Relaxed crystal structures

SnSe2 (I4/mcm), relaxed in r2SCAN+rVV10:
{"group": "I4/mcm", "cell": {"a": 6.392, "c": 7.449}, "sites": [["Sn", "4a", 0, 0, 0.25], ["Se", "8h", 0.1317, 0.6317, 0]]}

SnS2 (I4/mcm), relaxed in r2SCAN+rVV10:
{"group": "I4/mcm", "cell": {"a": 6.054, "c": 7.273}, "sites": [["Sn", "4a", 0, 0, 0.25], ["S", "8h", 0.1212, 0.6212, 0]]}

PbTe2 (I4/mcm), relaxed in r2SCAN:
{"group": "I4/mcm", "cell": {"a": 7.052, "c": 8.156}, "sites": [["Pb", "4a", 0, 0, 0.25], ["Te", "8h", 0.1393, 0.6393, 0]]}
